Relaxed structures: Pm-3m TiRu(110) on P212121 GeF2(011)

3 cells of TiRu(110) on 1 of GeF2(011), with [1-10] along [100]; the film is strained by +2.7% and +1.8% in the plane and −1.4% along its normal. The learned potential PET-MAD placed the film on the substrate, for up to three pairs of terminations. DFT then relaxed up to 6 Å on each side of the interface, with the rest of the substrate held and the rest of the film rigid, and the same atoms of each slab alone.

The interface (40 F, 20 Ge, 18 Ru and 18 Ti atoms), relaxed in r2SCAN+rVV10:
96
Lattice="4.4102 0 0 0 9.4416 0 0 0 46.08" pbc="T T F"
F 0.352 3.98 6.62
Ge 1.313 5.535 6.584
F 1.909 8.499 6.792
F 0.213 1.136 7.116
Ge 3.218 2.316 7.481
F 4.376 6.393 7.508
Ge 1.007 8.966 8.241
F 2.07 5.08 8.393
F 2.417 0.841 8.655
F 4.08 2.845 9.074
F 2.612 7.481 9.368
Ge 3.391 5.87 9.613
Ge 1.103 2.68 10.723
F 0.314 1.006 10.999
F 1.893 5.616 11.162
F 0.178 7.766 11.513
F 4.232 3.471 11.785
Ge 3.283 9.053 11.824
Ge 1.078 6.041 12.823
F 2.027 2.182 12.862
F 2.383 7.328 13.134
F 4.098 0.055 13.48
F 2.517 4.692 13.61
Ge 3.332 3.003 13.901
Ge 1.127 9.347 15.034
F 0.312 7.657 15.324
F 1.893 2.853 15.454
F 0.178 5.021 15.8
F 4.232 0.726 16.073
Ge 3.283 6.309 16.111
Ge 1.078 3.296 17.11
F 2.027 8.879 17.149
F 2.383 4.584 17.421
F 4.098 6.752 17.767
F 2.517 1.948 17.897
Ge 3.332 0.259 18.188
Ge 1.127 6.602 19.321
F 0.312 4.913 19.611
F 1.893 0.109 19.742
F 0.178 2.277 20.087
Ge 3.283 3.565 20.398
F 4.232 7.424 20.36
Ge 1.078 0.552 21.398
F 2.027 6.135 21.436
F 2.33 1.888 21.69
F 4.075 3.988 22.105
F 2.651 8.687 22.133
Ge 3.293 6.945 22.515
F 0.276 1.905 23.604
Ge 0.979 3.529 23.628
F 1.847 7.16 23.989
Ge 1.844 8.923 24.839
F 3.97 3.981 24.985
F 3.621 8.709 25.176
F 2.142 2.342 25.673
F 1.526 7.807 26.494
F 1.909 4.758 26.617
Ge 4 6.475 26.615
Ge 3.3 3.291 26.657
F 2.411 0.367 27.533
Ti 1.65 8.03 28.547
Ti 1.678 4.935 28.655
Ti 1.624 1.701 28.812
Ru 3.94 3.278 28.888
Ru 3.918 6.513 28.937
Ru 4.01 0.203 29.007
Ru 1.704 3.336 30.919
Ti 3.899 4.891 30.933
Ru 1.705 6.469 30.932
Ti 3.904 8.069 30.925
Ru 1.703 0.179 30.955
Ti 3.89 1.735 30.959
Ti 1.702 4.903 33.047
Ru 3.912 0.176 33.084
Ti 1.699 1.752 33.065
Ru 3.911 3.327 33.071
Ru 3.911 6.47 33.077
Ti 1.704 8.03 33.053
Ru 1.708 0.176 35.164
Ti 3.912 1.75 35.188
Ru 1.708 3.324 35.164
Ti 3.912 4.897 35.188
Ru 1.708 6.471 35.164
Ti 3.912 8.044 35.188
Ru 3.913 0.176 37.306
Ru 3.913 3.323 37.306
Ru 3.913 6.471 37.306
Ti 1.707 1.751 37.374
Ti 1.707 4.898 37.374
Ti 1.707 8.045 37.374
Ru 1.707 0.176 39.295
Ru 1.707 3.323 39.295
Ru 1.707 6.47 39.295
Ti 3.914 1.749 39.444
Ti 3.914 4.896 39.444
Ti 3.914 8.043 39.444

The strained slab of Pm-3m TiRu(110) alone (18 Ru and 18 Ti atoms), relaxed in r2SCAN+rVV10:
36
Lattice="4.4102 0 0 0 9.4416 0 0 0 24" pbc="T T F"
Ti 1.706 1.764 6.724
Ti 1.706 4.912 6.724
Ti 1.708 8.058 6.723
Ru 3.906 0.193 6.847
Ru 3.909 3.34 6.847
Ru 3.906 6.487 6.847
Ru 1.703 0.193 8.832
Ti 3.909 1.766 8.787
Ru 1.703 3.34 8.832
Ti 3.909 4.913 8.787
Ru 1.703 6.487 8.832
Ti 3.91 8.06 8.787
Ti 1.703 1.766 10.943
Ti 1.703 4.913 10.943
Ti 1.703 8.06 10.943
Ru 3.908 0.193 10.953
Ru 3.908 3.34 10.952
Ru 3.908 6.487 10.953
Ru 1.704 0.193 13.04
Ru 1.704 3.34 13.04
Ru 1.704 6.487 13.04
Ti 3.907 1.766 13.063
Ti 3.907 4.913 13.063
Ti 3.907 8.061 13.063
Ru 3.909 0.193 15.181
Ti 1.702 1.767 15.25
Ru 3.909 3.34 15.181
Ti 1.702 4.915 15.25
Ru 3.909 6.487 15.181
Ti 1.702 8.062 15.25
Ru 1.703 0.192 17.171
Ru 1.703 3.34 17.171
Ru 1.703 6.487 17.171
Ti 3.91 1.765 17.32
Ti 3.91 4.912 17.32
Ti 3.91 8.06 17.32
